Relaxed structures: Pm-3m YPd3(100) on I41/amd HfSiO4(110)

5 cells of YPd3(100) on 3 of HfSiO4(110), with [011] along [001]; the film is strained by +3.3% and −3.6% in the plane and +0.2% along its normal. The learned potential PET-MAD placed the film on the substrate, for up to three pairs of terminations. DFT then relaxed up to 6 Å on each side of the interface, with the rest of the substrate held and the rest of the film rigid, and the same atoms of each slab alone.

The interface (24 Hf, 96 O, 45 Pd, 24 Si and 15 Y atoms), relaxed in r2SCAN+rVV10:
204
Lattice="3.2248 5.0152 0 -13.312 5.0152 0 0 0 44.8" pbc="T T F"
O -1.344 1.078 7.278
O -6.438 3.926 7.262
O -0.925 3.926 7.262
O -9.144 6.093 7.278
O -3.632 6.093 7.278
O -8.725 8.941 7.262
Si -1.143 2.507 8.059
Si -8.943 7.522 8.059
Si -3.43 7.522 8.059
Hf -10.558 5.014 8.32
Hf -5.045 5.014 8.32
Hf 0.467 5.013 8.32
O -2.492 2.213 9.011
O -5.32 2.814 9.029
O 0.192 2.814 9.029
O -10.292 7.228 9.011
O -4.78 7.228 9.011
O -7.608 7.83 9.029
O -9.127 4.593 9.716
O -3.614 4.593 9.716
O 1.898 4.593 9.716
O -11.995 5.442 9.705
O -6.482 5.442 9.705
O -0.97 5.442 9.705
Hf -3.9 2.509 10.527
Hf 1.612 2.509 10.527
Hf -6.188 7.524 10.527
Si -0.001 0.001 10.56
Si -7.801 5.016 10.56
Si -2.289 5.016 10.56
O -0.131 1.362 11.417
O -7.664 3.653 11.412
O -2.152 3.653 11.412
O -7.931 6.377 11.417
O -2.419 6.377 11.417
O -9.952 8.668 11.412
O -2.892 1.363 12.005
O -4.907 3.651 12.008
O 0.606 3.651 12.008
O -10.692 6.379 12.005
O -5.179 6.379 12.005
O -7.194 8.666 12.008
Hf -6.656 2.508 12.87
Hf -1.144 2.508 12.87
Si -10.556 5.015 12.87
Si -5.044 5.015 12.87
Si 0.469 5.015 12.87
Hf -8.944 7.523 12.87
O -11.86 4.574 13.727
O -6.348 4.574 13.727
O -0.835 4.574 13.727
O -9.252 5.457 13.727
O -3.74 5.457 13.727
O 1.773 5.457 13.727
O -5.204 2.066 14.33
O 0.308 2.066 14.33
O -2.596 2.949 14.33
O -7.491 7.081 14.33
O -10.396 7.965 14.33
O -4.883 7.965 14.33
Hf 0 0 15.188
Si -3.9 2.508 15.188
Si 1.612 2.508 15.188
Hf -7.8 5.015 15.188
Hf -2.288 5.015 15.188
Si -6.187 7.523 15.188
O -9.551 3.877 16.046
O -4.039 3.877 16.046
O 1.473 3.877 16.046
O -11.56 6.153 16.046
O -6.048 6.153 16.046
O -0.536 6.153 16.046
O -1.004 1.138 16.648
O -6.795 3.877 16.648
O -1.283 3.877 16.648
O -8.804 6.153 16.648
O -3.292 6.153 16.648
O -9.083 8.893 16.648
Si -6.656 2.508 17.506
Si -1.144 2.508 17.506
Hf -10.556 5.015 17.506
Hf -5.044 5.015 17.506
Hf 0.469 5.015 17.506
Si -8.944 7.523 17.506
O -2.448 2.066 18.364
O -5.352 2.949 18.364
O 0.16 2.949 18.364
O -10.248 7.081 18.364
O -4.735 7.081 18.364
O -7.639 7.965 18.364
O -9.104 4.574 18.966
O -3.591 4.574 18.966
O 1.921 4.574 18.966
O -12.008 5.457 18.966
O -6.496 5.457 18.966
O -0.983 5.457 18.966
Si 0 0 19.824
Hf -3.9 2.508 19.824
Hf 1.612 2.508 19.824
Si -7.8 5.015 19.824
Si -2.288 5.015 19.824
Hf -6.187 7.523 19.824
O -0.137 1.368 20.673
O -2.14 3.64 20.659
O -7.653 3.651 20.7
O -7.937 6.384 20.673
O -2.43 6.373 20.714
O -9.947 8.661 20.667
O -2.887 1.355 21.256
O 0.631 3.646 21.286
O -10.708 6.376 21.275
O -5.182 6.378 21.346
O -7.186 8.668 21.274
O -4.89 3.646 21.356
Hf -1.128 2.511 22.116
Si -10.575 5.013 22.138
Si 0.487 5.019 22.129
Hf -8.956 7.524 22.126
Hf -6.669 2.514 22.198
Si -5.042 5.015 22.222
O -11.887 4.565 22.974
O -0.834 4.58 22.958
O -9.274 5.461 22.997
O 1.775 5.481 22.992
O -6.355 4.561 23.078
O -3.76 5.48 23.124
O -2.601 2.979 23.5
O 0.269 2.096 23.619
O -7.533 7.094 23.571
O -10.387 7.957 23.57
O -4.9 7.955 23.7
O -5.246 2.13 23.753
Hf -0.017 0.01 24.435
Si -11.686 7.502 24.449
Si -3.8 2.455 24.471
Hf -7.873 5.016 24.46
Hf -2.184 5.011 24.452
Si -6.285 7.575 24.507
O -0.395 6.022 25.157
O -11.559 6.06 25.179
O 1.54 3.895 25.25
O -9.663 3.988 25.276
O -6.287 6.202 25.388
O -3.637 3.712 25.508
Y -10.864 5.174 27.114
Pd -8.369 3.91 27.325
Pd -1.028 5.448 27.267
Pd -0.117 1.488 27.375
Y -2.459 2.989 27.407
Y 1.537 4.109 27.431
Y -6.915 6.329 27.521
Y -3.068 7.229 27.52
Pd -9.301 7.752 27.463
Pd -4.658 4.72 27.591
Pd -11.369 7.101 29.329
Pd -2.04 1.075 29.412
Pd -4.331 2.604 29.442
Pd -0.417 3.572 29.371
Pd -2.683 5.141 29.432
Pd -8.994 5.724 29.397
Pd -7.286 8.325 29.387
Pd -9.692 9.688 29.386
Pd -6.637 4.209 29.456
Pd -4.982 6.762 29.459
Pd -0.008 1.641 31.445
Pd -9.343 7.696 31.429
Y -2.338 3.148 31.495
Pd -8.608 3.701 31.48
Y 1.622 4.13 31.456
Pd -4.666 4.681 31.462
Y -10.964 5.193 31.485
Pd -0.718 5.637 31.468
Y -7.011 6.209 31.484
Y -3.045 7.178 31.52
Pd -1.965 1.161 33.491
Pd -4.306 2.664 33.49
Pd -0.353 3.667 33.49
Pd -6.644 4.17 33.491
Pd -2.692 5.173 33.491
Pd -8.986 5.673 33.49
Pd -5.033 6.677 33.49
Pd -11.324 7.18 33.491
Pd -7.372 8.183 33.491
Pd -9.713 9.686 33.49
Pd 0.01 1.663 35.528
Pd -8.622 3.669 35.528
Pd -4.67 4.672 35.528
Pd -0.717 5.675 35.528
Pd -9.349 7.681 35.528
Y -2.328 3.168 35.562
Y 1.624 4.171 35.562
Y -10.961 5.174 35.562
Y -7.008 6.177 35.562
Y -3.056 7.18 35.562
Pd -1.966 1.162 37.512
Pd -4.307 2.667 37.512
Pd -0.354 3.67 37.512
Pd -6.646 4.171 37.512
Pd -2.693 5.174 37.512
Pd -8.987 5.676 37.512
Pd -5.034 6.679 37.512
Pd -11.325 7.18 37.512
Pd -7.373 8.183 37.512
Pd -9.714 9.688 37.512

The strained slab of Pm-3m YPd3(100) alone (45 Pd and 15 Y atoms), relaxed in r2SCAN+rVV10:
60
Lattice="3.2248 5.0152 0 -13.312 5.0152 0 0 0 24" pbc="T T F"
Y -2.299 3.185 6.965
Y 1.654 4.188 6.965
Y -10.931 5.191 6.965
Y -6.979 6.194 6.965
Y -3.026 7.197 6.965
Pd 0.041 1.68 7.137
Pd -8.591 3.687 7.137
Pd -4.639 4.69 7.137
Pd -0.686 5.693 7.137
Pd -9.319 7.699 7.137
Pd -1.935 1.179 9.004
Pd -4.275 2.683 9.005
Pd -0.323 3.687 9.005
Pd -6.615 4.188 9.004
Pd -2.663 5.191 9.004
Pd -8.955 5.693 9.005
Pd -5.002 6.696 9.005
Pd -11.295 7.197 9.004
Pd -7.342 8.2 9.004
Pd -9.682 9.705 9.005
Pd 0.041 1.68 11.051
Y -2.299 3.185 11.071
Pd -8.591 3.686 11.051
Y 1.653 4.188 11.071
Pd -4.639 4.689 11.051
Y -10.931 5.191 11.071
Pd -0.686 5.692 11.051
Y -6.979 6.194 11.071
Y -3.026 7.197 11.071
Pd -9.319 7.699 11.051
Pd -1.934 1.179 13.08
Pd -4.275 2.683 13.079
Pd -0.323 3.686 13.079
Pd -6.614 4.189 13.08
Pd -2.662 5.192 13.08
Pd -8.955 5.692 13.079
Pd -5.003 6.695 13.079
Pd -11.294 7.198 13.08
Pd -7.342 8.201 13.08
Pd -9.683 9.704 13.079
Pd 0.041 1.682 15.117
Pd -8.592 3.688 15.117
Pd -4.639 4.691 15.117
Pd -0.687 5.694 15.117
Pd -9.319 7.7 15.117
Y -2.298 3.186 15.151
Y 1.654 4.189 15.151
Y -10.93 5.192 15.151
Y -6.978 6.195 15.151
Y -3.026 7.198 15.151
Pd -1.935 1.18 17.101
Pd -4.276 2.685 17.101
Pd -0.324 3.688 17.101
Pd -6.615 4.189 17.101
Pd -2.663 5.192 17.101
Pd -8.956 5.694 17.101
Pd -5.004 6.697 17.101
Pd -11.295 7.198 17.101
Pd -7.343 8.201 17.101
Pd -9.684 9.706 17.101

The interface (24 Hf, 96 O, 45 Pd, 24 Si and 15 Y atoms), relaxed in r2SCAN+rVV10:
204
Lattice="3.2248 5.0152 0 -13.312 5.0152 0 0 0 44.8" pbc="T T F"
O -1.344 1.078 7.29
O -6.438 3.926 7.274
O -0.925 3.926 7.274
O -9.144 6.093 7.29
O -3.632 6.093 7.29
O -8.725 8.941 7.274
Si -1.143 2.507 8.071
Si -8.943 7.522 8.071
Si -3.43 7.522 8.071
Hf -10.558 5.014 8.332
Hf -5.045 5.014 8.332
Hf 0.467 5.013 8.332
O -2.492 2.213 9.023
O -5.32 2.814 9.041
O 0.192 2.814 9.041
O -10.292 7.228 9.023
O -4.78 7.228 9.023
O -7.608 7.83 9.041
O -9.127 4.593 9.728
O -3.614 4.593 9.728
O 1.898 4.593 9.728
O -11.995 5.442 9.717
O -6.482 5.442 9.717
O -0.97 5.442 9.717
Hf -3.9 2.509 10.539
Hf 1.612 2.509 10.539
Hf -6.188 7.524 10.539
Si -0.001 0.001 10.572
Si -7.801 5.016 10.572
Si -2.289 5.016 10.572
O -0.131 1.362 11.429
O -7.664 3.653 11.424
O -2.152 3.653 11.424
O -7.931 6.377 11.429
O -2.419 6.377 11.429
O -9.952 8.668 11.424
O -2.892 1.363 12.017
O -4.907 3.651 12.02
O 0.606 3.651 12.02
O -10.692 6.379 12.017
O -5.179 6.379 12.017
O -7.194 8.666 12.02
Hf -6.656 2.508 12.882
Hf -1.144 2.508 12.882
Si -10.556 5.015 12.882
Si -5.044 5.015 12.882
Si 0.469 5.015 12.882
Hf -8.944 7.523 12.882
O -11.86 4.574 13.739
O -6.348 4.574 13.739
O -0.835 4.574 13.739
O -9.252 5.457 13.739
O -3.74 5.457 13.739
O 1.773 5.457 13.739
O -5.204 2.066 14.342
O 0.308 2.066 14.342
O -2.596 2.949 14.342
O -7.491 7.081 14.342
O -10.396 7.965 14.342
O -4.883 7.965 14.342
Hf 0 0 15.2
Si -3.9 2.508 15.2
Si 1.612 2.508 15.2
Hf -7.8 5.015 15.2
Hf -2.288 5.015 15.2
Si -6.187 7.523 15.2
O -9.551 3.877 16.058
O -4.039 3.877 16.058
O 1.473 3.877 16.058
O -11.56 6.153 16.058
O -6.048 6.153 16.058
O -0.536 6.153 16.058
O -1.004 1.138 16.66
O -6.795 3.877 16.66
O -1.283 3.877 16.66
O -8.804 6.153 16.66
O -3.292 6.153 16.66
O -9.083 8.893 16.66
Si -6.656 2.508 17.518
Si -1.144 2.508 17.518
Hf -10.556 5.015 17.518
Hf -5.044 5.015 17.518
Hf 0.469 5.015 17.518
Si -8.944 7.523 17.518
O -2.448 2.066 18.376
O -5.352 2.949 18.376
O 0.16 2.949 18.376
O -10.248 7.081 18.376
O -4.735 7.081 18.376
O -7.639 7.965 18.376
O -9.104 4.574 18.978
O -3.591 4.574 18.978
O 1.921 4.574 18.978
O -12.008 5.457 18.978
O -6.496 5.457 18.978
O -0.983 5.457 18.978
Si 0 0 19.836
Hf -3.9 2.508 19.836
Hf 1.612 2.508 19.836
Si -7.8 5.015 19.836
Si -2.288 5.015 19.836
Hf -6.187 7.523 19.836
O -0.14 1.368 20.694
O -7.659 3.649 20.699
O -2.144 3.646 20.689
O -7.941 6.384 20.689
O -2.424 6.38 20.702
O -9.95 8.664 20.697
O -2.898 1.37 21.309
O -4.884 3.649 21.321
O 0.621 3.652 21.309
O -10.712 6.378 21.307
O -5.187 6.38 21.315
O -7.193 8.664 21.304
Hf -6.651 2.51 22.17
Hf -1.141 2.518 22.156
Si -10.563 5.012 22.163
Si -5.035 5.017 22.177
Si 0.472 5.019 22.164
Hf -8.947 7.513 22.152
O -11.879 4.571 23.016
O -6.357 4.565 23.011
O -0.849 4.577 22.997
O -9.237 5.454 22.989
O -3.727 5.471 23.033
O 1.792 5.462 23.007
O -2.555 2.937 23.639
O -7.535 7.114 23.63
O -5.247 2.142 23.699
O 0.277 2.111 23.654
O -10.347 7.883 23.669
O -4.841 7.912 23.667
Hf -7.806 5.004 24.429
Hf 3.214 5.011 24.431
Si -3.871 2.519 24.541
Hf -2.264 5.04 24.453
Si -11.696 7.504 24.542
Si -6.205 7.52 24.518
O -9.522 3.976 25.215
O -0.544 6.055 25.209
O 1.607 3.938 25.274
O -11.728 6.084 25.338
O -6.171 6.078 25.279
O -3.865 3.935 25.357
Pd -8.503 4.072 27.14
Pd -5.119 4.626 27.241
Pd -1.253 5.55 27.195
Pd -3.414 7.151 27.231
Pd -0.229 1.696 27.263
Pd -2.623 3.076 27.316
Pd 1.295 4.437 27.347
Pd -11.172 5.061 27.264
Pd -7.237 6.591 27.257
Pd -9.692 7.795 27.29
Y -4.633 2.687 29.218
Y -5.307 6.772 29.23
Y -0.651 3.71 29.281
Pd -6.924 4.272 29.32
Pd -3.003 5.192 29.271
Y -9.246 5.791 29.252
Pd -11.606 7.255 29.291
Pd -7.638 8.301 29.347
Y -9.978 9.774 29.269
Pd -2.259 1.216 29.356
Pd -0.268 1.739 31.335
Pd -2.635 3.234 31.317
Pd -8.892 3.757 31.312
Pd 1.336 4.236 31.32
Pd -4.956 4.741 31.297
Pd -11.232 5.266 31.322
Pd -1.021 5.733 31.315
Pd -7.281 6.264 31.32
Pd -3.351 7.239 31.31
Pd -9.636 7.754 31.326
Pd -2.252 1.237 33.345
Y -4.592 2.739 33.336
Y -0.639 3.742 33.336
Pd -6.932 4.246 33.345
Pd -2.98 5.249 33.345
Y -9.272 5.748 33.336
Y -5.319 6.751 33.336
Pd -11.612 7.255 33.345
Pd -7.66 8.258 33.345
Y -9.999 9.76 33.336
Pd -0.275 1.737 35.408
Pd -2.615 3.242 35.407
Pd -8.907 3.743 35.408
Pd 1.338 4.245 35.407
Pd -4.955 4.746 35.408
Pd -11.247 5.248 35.407
Pd -1.002 5.749 35.408
Pd -7.295 6.251 35.407
Pd -3.342 7.254 35.407
Pd -9.635 7.755 35.408
Pd -2.253 1.236 37.253
Pd -6.933 4.245 37.253
Pd -2.98 5.248 37.253
Pd -11.613 7.255 37.253
Pd -7.66 8.258 37.253
Y -4.592 2.743 37.508
Y -0.64 3.746 37.508
Y -9.272 5.752 37.508
Y -5.32 6.755 37.508
Y -10 9.764 37.508

The strained slab of Pm-3m YPd3(100) alone (45 Pd and 15 Y atoms), relaxed in r2SCAN+rVV10:
60
Lattice="3.2248 5.0152 0 -13.312 5.0152 0 0 0 24" pbc="T T F"
Pd -0.251 1.744 6.893
Pd -2.59 3.249 6.892
Pd -8.883 3.752 6.892
Pd 1.362 4.252 6.892
Pd -4.931 4.754 6.893
Pd -11.223 5.255 6.892
Pd -0.978 5.757 6.892
Pd -7.27 6.259 6.892
Pd -3.319 7.26 6.892
Pd -9.611 7.763 6.893
Y -4.567 2.747 8.849
Y -0.614 3.75 8.849
Y -9.247 5.757 8.85
Y -5.294 6.761 8.85
Y -9.974 9.768 8.85
Pd -2.227 1.243 8.891
Pd -6.906 4.252 8.89
Pd -2.954 5.255 8.891
Pd -11.587 7.261 8.89
Pd -7.634 8.265 8.89
Pd -0.25 1.744 10.916
Pd -2.59 3.249 10.917
Pd -8.882 3.751 10.915
Pd 1.362 4.252 10.917
Pd -4.93 4.753 10.915
Pd -11.222 5.255 10.917
Pd -0.977 5.756 10.916
Pd -7.27 6.258 10.917
Pd -3.318 7.261 10.917
Pd -9.61 7.763 10.916
Pd -2.226 1.244 12.939
Y -4.565 2.746 12.93
Y -0.613 3.749 12.93
Pd -6.906 4.253 12.939
Pd -2.953 5.256 12.939
Y -9.245 5.755 12.93
Y -5.293 6.758 12.93
Pd -11.586 7.262 12.939
Pd -7.633 8.265 12.939
Y -9.973 9.767 12.93
Pd -0.249 1.744 15.002
Pd -2.589 3.249 15.001
Pd -8.881 3.75 15.002
Pd 1.364 4.252 15.001
Pd -4.929 4.753 15.002
Pd -11.221 5.255 15.001
Pd -0.976 5.756 15.002
Pd -7.269 6.258 15.001
Pd -3.316 7.261 15.001
Pd -9.609 7.762 15.002
Pd -2.227 1.243 16.847
Pd -6.906 4.253 16.847
Pd -2.954 5.255 16.847
Pd -11.586 7.262 16.847
Pd -7.634 8.265 16.847
Y -4.566 2.75 17.102
Y -0.614 3.753 17.102
Y -9.246 5.759 17.102
Y -5.294 6.762 17.102
Y -9.973 9.771 17.102
